Relaxed structures: Fm-3m Al(110) on I-42d ZnCN2(110)

6 cells of Al(110) on 2 of ZnCN2(110), with [1-10] along [001]; the film is strained by +3.0% and −3.1% in the plane and +0.0% along its normal. The learned potential PET-MAD placed the film on the substrate, for up to three pairs of terminations. DFT then relaxed up to 6 Å on each side of the interface, with the rest of the substrate held and the rest of the film rigid, and the same atoms of each slab alone.

The interface (Al54C24N48Zn24), relaxed in r2SCAN+rVV10:
150
Lattice="5.4492 0 0 0 12.2934 0 0 0 43.2" pbc="T T F"
N 3.701 1.43 6.536
N 0.976 7.576 6.536
C 4.797 1.826 6.763
C 2.072 7.973 6.763
N 0.507 2.255 6.971
N 3.232 8.402 6.971
N 4.515 5.273 7.287
N 1.791 11.42 7.287
Zn 2.042 1.153 7.411
Zn 0.602 4.112 7.351
Zn 4.766 7.299 7.411
Zn 3.327 10.259 7.351
C 3.394 4.938 7.64
C 0.67 11.084 7.64
N 2.289 4.678 8.077
N 5.013 10.825 8.077
N 2.243 1.418 9.466
N 4.968 7.565 9.466
C 3.361 1.137 9.86
C 0.636 7.284 9.86
Zn 2.045 4.971 10.06
Zn 4.769 11.118 10.06
N 4.482 0.795 10.214
N 1.757 6.941 10.214
N 0.428 3.847 10.309
N 3.153 9.993 10.309
Zn 0.665 1.841 10.553
Zn 3.389 7.987 10.553
C 4.77 4.223 10.67
C 2.046 10.37 10.67
N 3.667 4.548 11.073
N 0.943 10.694 11.073
N 0.929 1.615 12.541
N 3.653 7.761 12.541
C 2.043 1.948 12.926
C 4.768 8.095 12.926
Zn 3.406 4.331 13.058
Zn 0.681 10.477 13.058
N 3.158 2.333 13.26
N 0.433 8.48 13.26
N 1.796 5.407 13.415
N 4.52 11.553 13.415
Zn 4.768 1.258 13.617
Zn 2.043 7.404 13.617
C 0.681 5.022 13.749
C 3.406 11.168 13.749
N 5.016 4.688 14.134
N 2.291 10.835 14.134
N 5.016 1.459 15.614
N 2.291 7.606 15.614
C 0.681 1.125 15.999
C 3.406 7.272 15.999
Zn 4.768 4.889 16.132
Zn 2.043 11.036 16.132
N 1.796 0.74 16.333
N 4.52 6.887 16.333
N 3.158 3.813 16.489
N 0.433 9.96 16.489
Zn 3.406 1.816 16.69
Zn 0.681 7.963 16.69
C 2.043 4.198 16.823
C 4.768 10.345 16.823
N 0.929 4.532 17.208
N 3.653 10.679 17.208
N 3.621 1.66 18.715
N 0.93 7.813 18.685
C 4.737 1.996 19.094
C 2.037 8.167 19.068
Zn 0.66 4.375 19.199
Zn 3.388 10.56 19.205
N 0.4 2.384 19.419
N 3.144 8.566 19.4
N 4.515 5.495 19.501
N 1.791 11.642 19.61
Zn 4.749 7.486 19.747
C 3.409 5.088 19.831
Zn 2.025 1.36 19.852
C 0.666 11.276 19.917
N 2.308 4.724 20.216
N 4.987 10.97 20.283
N 5.044 7.762 21.728
N 2.25 1.609 21.865
C 0.726 7.408 22.036
C 3.391 1.315 22.209
Zn 1.984 5.01 22.188
Zn 4.704 11.234 22.25
N 0.26 4.071 22.329
N 1.855 7.01 22.305
N 4.527 0.957 22.51
N 3.082 10.1 22.584
C 4.605 4.287 22.768
Zn 3.474 8.077 22.937
C 1.991 10.521 22.913
Zn 0.701 2.063 23.078
N 3.494 4.359 23.32
N 0.907 10.943 23.334
Al 3.471 3.678 25.168
Al 0.843 11.556 25.2
Al 0.785 3.35 25.404
Al 3.611 7.584 25.401
Al 0.874 7.577 25.474
Al 3.586 11.65 25.519
Al 2.204 1.406 26.652
Al 4.912 1.399 26.697
Al 2.177 5.511 26.727
Al 4.915 5.497 26.719
Al 2.217 9.627 26.769
Al 4.955 9.618 26.772
Al 0.829 3.441 28.143
Al 3.553 3.439 28.131
Al 0.847 11.707 28.144
Al 0.842 7.559 28.203
Al 3.568 7.565 28.155
Al 3.568 11.677 28.2
Al 2.195 1.427 29.525
Al 4.926 1.429 29.531
Al 2.201 5.509 29.538
Al 4.914 5.51 29.531
Al 2.209 9.624 29.545
Al 4.924 9.622 29.545
Al 0.836 3.473 30.938
Al 3.56 3.473 30.938
Al 0.836 7.571 30.938
Al 3.56 7.571 30.938
Al 0.836 11.668 30.938
Al 3.56 11.668 30.938
Al 2.197 1.423 32.381
Al 4.922 1.423 32.381
Al 2.197 5.521 32.381
Al 4.922 5.521 32.381
Al 2.197 9.619 32.381
Al 4.922 9.619 32.381
Al 0.836 3.473 33.742
Al 3.56 3.473 33.742
Al 0.836 7.571 33.742
Al 3.56 7.571 33.742
Al 0.836 11.668 33.742
Al 3.56 11.668 33.742
Al 2.195 1.424 35.213
Al 4.92 1.424 35.213
Al 2.195 5.522 35.213
Al 4.92 5.522 35.213
Al 2.195 9.62 35.213
Al 4.92 9.62 35.213
Al 0.831 3.47 36.52
Al 3.556 3.47 36.52
Al 0.831 7.568 36.52
Al 3.556 7.568 36.52
Al 0.831 11.666 36.52
Al 3.556 11.666 36.52

The strained slab of Fm-3m Al(110) alone (Al54), relaxed in r2SCAN+rVV10:
54
Lattice="5.4492 0 0 0 12.2934 0 0 0 25.6" pbc="T T F"
Al 0.777 3.724 7.217
Al 3.502 3.724 7.217
Al 0.777 7.821 7.217
Al 3.502 7.821 7.218
Al 0.777 11.919 7.217
Al 3.502 11.919 7.218
Al 2.14 1.675 8.567
Al 4.865 1.675 8.567
Al 2.14 5.773 8.567
Al 4.865 5.773 8.567
Al 2.14 9.871 8.567
Al 4.865 9.871 8.567
Al 0.779 3.724 9.994
Al 3.504 3.724 9.995
Al 0.779 7.822 9.994
Al 3.503 7.822 9.994
Al 0.779 11.92 9.994
Al 3.504 11.92 9.994
Al 2.142 1.676 11.374
Al 4.867 1.676 11.374
Al 2.142 5.774 11.374
Al 4.867 5.774 11.374
Al 2.142 9.871 11.374
Al 4.867 9.872 11.374
Al 0.781 3.725 12.793
Al 3.506 3.725 12.793
Al 0.781 7.823 12.793
Al 3.506 7.823 12.793
Al 0.781 11.921 12.793
Al 3.506 11.921 12.793
Al 2.143 1.676 14.236
Al 4.867 1.676 14.236
Al 2.143 5.774 14.236
Al 4.867 5.774 14.236
Al 2.143 9.871 14.236
Al 4.867 9.871 14.236
Al 0.781 3.725 15.596
Al 3.506 3.725 15.596
Al 0.781 7.823 15.596
Al 3.506 7.823 15.596
Al 0.781 11.921 15.596
Al 3.506 11.921 15.596
Al 2.141 1.677 17.067
Al 4.865 1.677 17.067
Al 2.141 5.774 17.067
Al 4.865 5.774 17.067
Al 2.141 9.872 17.067
Al 4.865 9.872 17.067
Al 0.777 3.723 18.375
Al 3.502 3.723 18.375
Al 0.777 7.821 18.375
Al 3.502 7.821 18.375
Al 0.777 11.919 18.375
Al 3.502 11.919 18.375
